Relaxed structures: R32 Ga7Te10(01-12) on I-42d CuGaS2(110)

1 cell of Ga7Te10(01-12) on 4 of CuGaS2(110), with [01-1-1] along [001]; the film is strained by +4.3% and +2.3% in the plane and −1.4% along its normal. The learned potential PET-MAD placed the film on the substrate, for up to three pairs of terminations. DFT then relaxed up to 6 Å on each side of the interface, with the rest of the substrate held and the rest of the film rigid, and the same atoms of each slab alone.

The interface (48 Cu, 104 Ga, 96 S and 80 Te atoms), relaxed in r2SCAN+rVV10:
328
Lattice="-8.5019 6.0972 0 -8.7454 -12.1945 0 0 0 64" pbc="T T F"
S -11.935 -9.858 6.714
S -13.999 -3.761 6.714
S -7.562 -3.761 6.714
S -9.627 2.336 6.714
S -16.231 -6.788 7.038
S -9.794 -6.788 7.038
S -11.858 -0.691 7.038
S -5.421 -0.691 7.038
Cu -10.115 -8.958 7.567
Ga -14.319 -5.724 7.559
Ga -7.882 -5.724 7.559
Cu -12.179 -2.861 7.567
Cu -5.742 -2.861 7.567
Ga -9.946 0.373 7.559
Ga -3.509 0.373 7.559
Cu -7.807 3.237 7.567
Cu -14.894 -3.227 8.735
Cu -8.457 -3.227 8.735
Cu -10.521 2.87 8.735
Cu -4.084 2.87 8.735
S -8.657 -9.912 8.946
S -12.988 -6.944 8.913
S -6.55 -6.944 8.913
Ga -10.871 -6.103 8.911
Ga -4.434 -6.103 8.911
S -10.722 -3.815 8.946
S -4.284 -3.815 8.946
S -8.615 -0.847 8.913
S -2.178 -0.847 8.913
Ga -6.498 -0.005 8.911
Ga -0.061 -0.005 8.911
S -6.349 2.283 8.946
S -11.919 -9.907 10.78
Ga -9.759 -9.134 10.79
S -9.763 -6.849 10.797
Cu -14.04 -6.102 10.775
Cu -7.602 -6.102 10.775
S -13.984 -3.81 10.78
S -7.547 -3.81 10.78
Ga -11.823 -3.036 10.79
Ga -5.386 -3.036 10.79
S -11.828 -0.751 10.797
S -5.39 -0.751 10.797
Cu -9.667 -0.005 10.775
Cu -3.23 -0.005 10.775
S -9.611 2.287 10.78
Ga -7.451 3.061 10.79
S -7.455 5.346 10.797
S -8.716 -9.909 12.667
Ga -6.559 -9.146 12.666
S -12.965 -6.858 12.664
S -6.528 -6.858 12.664
Cu -10.81 -6.097 12.666
Cu -4.373 -6.097 12.666
S -10.781 -3.812 12.667
S -4.343 -3.812 12.667
Ga -8.624 -3.049 12.666
Ga -2.186 -3.049 12.666
S -8.592 -0.761 12.664
S -2.155 -0.761 12.664
Cu -6.437 0 12.666
Cu 0 0 12.666
S -6.408 2.285 12.667
Ga -4.251 3.049 12.666
S -11.933 -9.907 14.543
Cu -9.778 -9.146 14.541
S -9.748 -6.861 14.54
Ga -14.029 -6.097 14.541
Ga -7.591 -6.097 14.541
S -13.997 -3.809 14.543
S -7.56 -3.809 14.543
Cu -11.842 -3.049 14.541
Cu -5.405 -3.049 14.541
S -11.813 -0.764 14.54
S -5.376 -0.764 14.54
Ga -9.656 0 14.541
Ga -3.219 0 14.541
S -9.625 2.288 14.543
Cu -7.47 3.049 14.541
S -7.44 5.334 14.54
S -8.714 -9.907 16.416
Cu -6.559 -9.146 16.417
S -12.967 -6.861 16.419
S -6.53 -6.861 16.419
Ga -10.81 -6.097 16.417
Ga -4.373 -6.097 16.417
S -10.779 -3.809 16.416
S -4.341 -3.809 16.416
Cu -8.624 -3.049 16.417
Cu -2.186 -3.049 16.417
S -8.594 -0.764 16.419
S -2.157 -0.764 16.419
Ga -6.437 0 16.417
Ga 0 0 16.417
S -6.406 2.288 16.416
Cu -4.251 3.049 16.417
Ga -9.778 -9.146 18.293
S -16.184 -6.858 18.295
S -9.746 -6.858 18.295
Cu -14.029 -6.097 18.293
Cu -7.591 -6.097 18.293
S -13.999 -3.812 18.291
S -7.562 -3.812 18.291
Ga -11.842 -3.049 18.293
Ga -5.405 -3.049 18.293
S -11.811 -0.761 18.295
S -5.374 -0.761 18.295
Cu -9.656 0 18.293
Cu -3.219 0 18.293
S -9.627 2.285 18.291
S -3.189 2.285 18.291
Ga -7.47 3.049 18.293
S -8.716 -9.909 20.171
Ga -6.559 -9.146 20.169
S -12.965 -6.858 20.167
S -6.528 -6.858 20.167
Cu -10.81 -6.097 20.169
Cu -4.373 -6.097 20.169
S -10.781 -3.812 20.171
S -4.343 -3.812 20.171
Ga -8.624 -3.049 20.169
Ga -2.186 -3.049 20.169
S -8.592 -0.761 20.167
S -2.155 -0.761 20.167
Cu -6.437 0 20.169
Cu 0 0 20.169
S -6.408 2.285 20.171
Ga -4.251 3.049 20.169
S -11.933 -9.907 22.046
Cu -9.778 -9.146 22.045
S -9.748 -6.861 22.043
Ga -14.029 -6.097 22.045
Ga -7.591 -6.097 22.045
S -13.997 -3.809 22.046
S -7.56 -3.809 22.046
Cu -11.842 -3.049 22.045
Cu -5.405 -3.049 22.045
S -11.813 -0.764 22.043
S -5.376 -0.764 22.043
Ga -9.656 0 22.045
Ga -3.219 0 22.045
S -9.625 2.288 22.046
Cu -7.47 3.049 22.045
S -7.44 5.334 22.043
S -8.709 -9.898 23.906
S -12.942 -6.846 23.917
S -6.516 -6.842 23.927
Ga -17.218 -6.087 23.933
Ga -10.788 -6.051 23.91
S -10.779 -3.773 23.906
S -4.287 -3.792 23.89
Cu -15.051 -3.038 23.942
S -2.11 -0.794 23.866
Ga -12.85 0.026 23.935
Ga -6.443 0.015 23.912
S -6.405 2.304 23.914
Cu -4.269 3.062 23.904
Cu -8.598 -3.04 23.955
S -8.6 -0.747 23.952
Cu -10.614 3.013 23.982
Cu -14.161 -5.806 25.449
Cu -3.248 0.128 25.592
S -11.967 -9.815 25.799
Ga -9.821 -9.108 25.756
S -16.101 -6.842 25.826
S -9.742 -6.81 25.777
Cu -7.539 -5.973 25.793
S -7.542 -3.704 25.846
Ga -5.385 -3.06 25.772
Ga -11.869 -2.997 25.773
S -11.745 -0.719 25.813
S -5.34 -0.738 25.753
S -9.491 2.264 25.82
S -14.05 -3.67 25.905
Ga -7.304 3.024 25.901
Cu -9.516 -0.032 25.982
Cu -8.955 -11.928 27.324
Cu -6.675 0.194 27.288
Cu -11.175 -6.147 27.397
S -2.181 -0.744 27.38
Cu -4.562 -6.041 27.506
S -10.776 -3.912 27.525
S -4.282 -3.774 27.627
Ga -2.147 -2.995 27.601
S -8.835 -9.742 27.694
Ga -6.757 -8.779 27.674
S -6.705 -6.598 27.793
S -6.296 2.327 27.804
S -8.513 -0.845 27.875
Ga -3.959 2.551 28.044
Ga -8.037 -3.389 28.327
S -12.58 -7.332 28.614
Ga -3.073 0.475 29.2
Ga -11.801 -3.26 29.458
Te -11.823 -0.633 29.726
Te -14.268 -4.087 29.763
Ga -9.266 0.067 29.807
Te -9.184 2.709 29.843
Te -4.562 -1.651 30.301
Te -0.595 0.237 30.268
Ga -11.79 -6.715 30.693
Te -10.304 -4.602 31.019
Te -9.976 -8.53 31.276
Te -5.083 2.06 31.483
Te -6.82 -5.626 31.607
Ga -2.496 -2.569 31.618
Te -8.234 -1.041 31.997
Ga -12.9 -0.198 32.138
Ga -5.638 -0.362 32.313
Ga -14.076 -3.858 32.428
Ga -2.781 1.994 32.637
Te -13.732 -6.49 32.653
Ga -8.457 -7.119 32.948
Te -1.419 -0.376 32.868
Te -12.166 -2.337 33.504
Te -11.485 1.675 33.478
Ga -9.078 0.497 34.008
Te -7.455 2.627 34.112
Te -7.509 -9.274 34.179
Te -9.987 -5.523 34.491
Te -5.029 -1.089 34.764
Ga -12.365 -6.74 34.959
Te -11.86 -9.4 35.126
Ga -5.38 1.388 35.349
Ga -14.027 -1.819 35.352
Te -5.927 -5.447 35.952
Te -9.319 -1.218 35.966
Ga -8.384 -5.878 36.571
Ga -8.07 3.346 36.576
Te -16.219 -6.251 36.792
Ga -13.533 -5.879 36.961
Te -10.527 2.89 37.16
Te -13.153 -3.234 37.423
Te -8.9 -8.255 37.709
Te -6.276 1.786 37.83
Ga -7.771 -0.434 37.889
Te -5.832 -2.235 38.379
Te -9.336 -4.318 38.507
Te -2.546 0.783 38.886
Ga -6.597 -8.389 39.03
Te -12.757 -7.129 39.174
Ga -0.064 0.043 39.241
Ga -10.144 -6.692 39.491
Ga -9.931 2.396 39.602
Ga -7.017 -4.197 39.837
Te -9.524 -0.225 39.917
Ga -4.178 -0.892 40.048
Te -5.52 -6.307 40.188
Te -7.943 3.92 40.595
Te -15.847 -4.285 40.698
Ga -13.527 -5.544 41.203
Te -11.888 -3.426 41.258
Te -3.319 -3.027 41.376
Te -5.703 0.638 41.655
Te -9.489 -7.123 41.928
Ga -8.08 -0.58 42.123
Te -7.575 -3.24 42.29
Ga -9.841 -4.646 42.513
Ga -9.742 4.342 42.517
Te -13.78 -7.252 43.13
Te -1.642 0.713 43.116
Ga -12.531 -2.688 43.74
Ga -4.099 0.283 43.735
Te -11.935 -0.091 43.956
Ga -9.249 0.282 44.125
Te -14.988 -3.144 44.325
Te -8.869 2.927 44.587
Te -4.616 -2.094 44.873
Te -10.737 -4.248 44.994
Ga -12.232 -6.468 45.053
Te -10.293 -8.269 45.543
Te -5.052 1.843 45.671
Te -7.007 -5.251 46.05
Ga -2.312 -2.228 46.194
Te -8.473 -0.969 46.338
Ga -4.525 -5.99 46.405
Ga -5.86 -0.532 46.655
Ga -14.391 -3.638 46.766
Ga -11.478 -10.231 47.001
Te -13.985 -6.259 47.081
Ga -8.639 -6.926 47.212
Te -1.235 -0.146 47.352
Te -12.404 -2.114 47.759
Te -3.06 -4.221 47.862
Ga -9.242 0.616 48.367
Te -7.603 2.735 48.422
Te -7.78 -9.061 48.54
Te -10.164 -5.396 48.819
Te -5.205 -0.962 49.092
Ga -12.541 -6.614 49.287
Te -12.036 -9.274 49.454
Ga -5.701 -7.789 49.681
Ga -5.556 1.515 49.677
Te -6.103 -5.321 50.28
Te -9.495 -1.092 50.294
Ga -8.56 -5.751 50.899
Ga -8.246 3.473 50.904
Te -16.396 -6.125 51.12
Ga -13.71 -5.752 51.289
Te -10.703 3.017 51.489
Te -13.329 -3.107 51.751
Te -9.077 -8.128 52.037
Ga -7.937 -0.228 52.142
Te -6.416 1.941 52.158
Te -5.936 -2.01 52.639
Te -9.547 -4.121 52.867
Ga -6.782 -8.371 53.393
Te -12.995 -6.967 53.516
Ga -0.017 0.003 53.644
Ga -10.413 -6.583 53.674
Te -2.495 0.876 53.818
Ga -7.051 -4.027 53.977
Ga -10.079 2.676 53.988
Te -9.688 -0.034 54.201
Ga -4.336 -0.895 54.544
Te -6.078 -6.279 54.804
Te -8.013 3.958 55.016
Te -15.902 -4.253 55.135
Ga -13.426 -5.174 55.482
Ga -7.697 -0.564 55.721
Ga -9.94 -3.998 55.786
Te -3.471 -3.019 55.764
Te -12.195 -2.891 55.755
Te -5.625 0.769 56.145
Te -9.908 -6.636 56.309
Te -7.619 -3.055 56.522
Ga -1.706 -0.611 56.549
Te -12.487 -6.839 57.308

The strained slab of R32 Ga7Te10(01-12) alone (56 Ga and 80 Te atoms), relaxed in r2SCAN+rVV10:
136
Lattice="-8.5019 6.0972 0 -8.7454 -12.1945 0 0 0 43.2" pbc="T T F"
Te -1.437 0.978 7.148
Te -11.68 -0.112 8.438
Ga -3.331 0.407 8.462
Te -8.649 3.072 8.656
Te -14.611 -3.29 8.823
Te -10.196 -4.257 8.981
Ga -12.15 -2.605 9.063
Te -4.248 -1.946 9.274
Ga -9.56 0.944 9.716
Te -9.868 -8.295 9.975
Te -4.727 1.922 10.146
Ga -11.298 -6.152 10.23
Ga -1.783 -1.974 10.356
Te -6.764 -5.22 10.591
Te -8.064 -0.958 10.799
Ga -4.314 -5.953 10.904
Ga -5.445 -0.468 11.137
Ga -14.139 -3.691 11.308
Ga -11.169 -10.15 11.479
Te -13.565 -6.31 11.488
Ga -8.27 -6.981 11.737
Te -0.89 -0.02 11.8
Te -10.961 1.858 12.005
Te -12.081 -2.14 12.167
Ga -8.731 0.542 12.912
Te -7.219 2.744 12.922
Te -7.454 -9.105 13.106
Te -9.819 -5.421 13.327
Te -4.86 -0.988 13.6
Ga -12.196 -6.639 13.795
Te -11.691 -9.3 13.962
Ga -13.858 -1.718 14.188
Ga -5.211 1.489 14.185
Te -5.758 -5.346 14.788
Te -9.15 -1.117 14.802
Ga -8.216 -5.777 15.407
Ga -7.901 3.447 15.412
Te -16.051 -6.15 15.628
Ga -13.365 -5.777 15.797
Te -10.359 2.991 15.996
Te -12.985 -3.133 16.259
Te -8.732 -8.154 16.545
Ga -7.603 -0.333 16.725
Te -6.107 1.887 16.666
Te -5.664 -2.134 17.215
Te -9.168 -4.217 17.343
Te -2.378 0.884 17.722
Ga -6.428 -8.287 17.866
Te -12.589 -7.028 18.01
Ga -8.641 -12.05 18.077
Ga -9.976 -6.591 18.326
Ga -9.762 2.497 18.438
Ga -6.849 -4.096 18.672
Te -9.355 -0.124 18.753
Ga -4.01 -0.791 18.884
Te -5.351 -6.206 19.023
Te -7.775 4.021 19.431
Te -15.678 -4.184 19.534
Ga -13.358 -5.443 20.039
Te -11.719 -3.325 20.094
Te -3.151 -2.926 20.212
Te -5.534 0.739 20.491
Te -9.321 -7.022 20.764
Ga -7.912 -0.479 20.959
Te -7.407 -3.139 21.126
Ga -9.672 -4.545 21.349
Ga -9.574 4.443 21.352
Te -13.611 -7.151 21.966
Te -1.474 0.814 21.952
Ga -12.362 -2.587 22.576
Ga -3.931 0.384 22.571
Te -11.766 0.01 22.792
Ga -9.08 0.383 22.961
Te -14.82 -3.043 23.16
Te -8.7 3.028 23.423
Te -4.447 -1.993 23.709
Te -10.568 -4.147 23.83
Ga -12.063 -6.367 23.889
Te -10.124 -8.168 24.379
Te -4.883 1.944 24.507
Te -6.839 -5.15 24.886
Ga -2.144 -2.127 25.029
Ga -4.356 -5.889 25.241
Te -8.304 -0.868 25.174
Ga -5.691 -0.431 25.491
Ga -14.223 -3.537 25.602
Ga -11.309 -10.13 25.837
Te -13.816 -6.158 25.917
Ga -8.471 -6.825 26.048
Te -1.067 -0.045 26.187
Te -12.236 -2.013 26.595
Te -11.394 1.977 26.698
Ga -9.074 0.717 27.203
Te -7.435 2.836 27.258
Te -7.612 -8.96 27.376
Te -9.995 -5.295 27.655
Te -5.037 -0.861 27.928
Ga -12.373 -6.513 28.123
Te -11.868 -9.173 28.29
Ga -5.533 -7.688 28.516
Ga -5.388 1.616 28.513
Te -5.935 -5.22 29.116
Te -9.327 -0.991 29.13
Ga -8.392 -5.65 29.735
Ga -8.078 3.574 29.74
Te -16.227 -6.024 29.956
Ga -13.541 -5.651 30.125
Te -10.535 3.118 30.324
Te -13.161 -3.006 30.587
Te -8.908 -8.027 30.873
Ga -7.768 -0.127 30.977
Te -6.248 2.042 30.994
Te -5.767 -1.909 31.475
Te -9.379 -4.02 31.703
Ga -6.613 -8.271 32.229
Te -12.826 -6.866 32.352
Ga -10.245 -6.482 32.51
Ga -17.096 -5.993 32.48
Te -2.326 0.977 32.653
Ga -6.883 -3.926 32.813
Ga -9.911 2.777 32.824
Te -9.52 0.067 33.037
Ga -4.168 -0.794 33.38
Te -5.91 -6.178 33.64
Te -7.844 4.059 33.852
Te -15.733 -4.152 33.971
Ga -13.258 -5.073 34.318
Ga -9.772 -3.897 34.622
Te -3.302 -2.918 34.6
Te -12.027 -2.79 34.591
Ga -7.528 -0.463 34.557
Te -5.457 0.87 34.981
Te -9.739 -6.535 35.145
Te -7.451 -2.954 35.358
Ga -1.538 -0.51 35.385
Te -12.318 -6.738 36.144
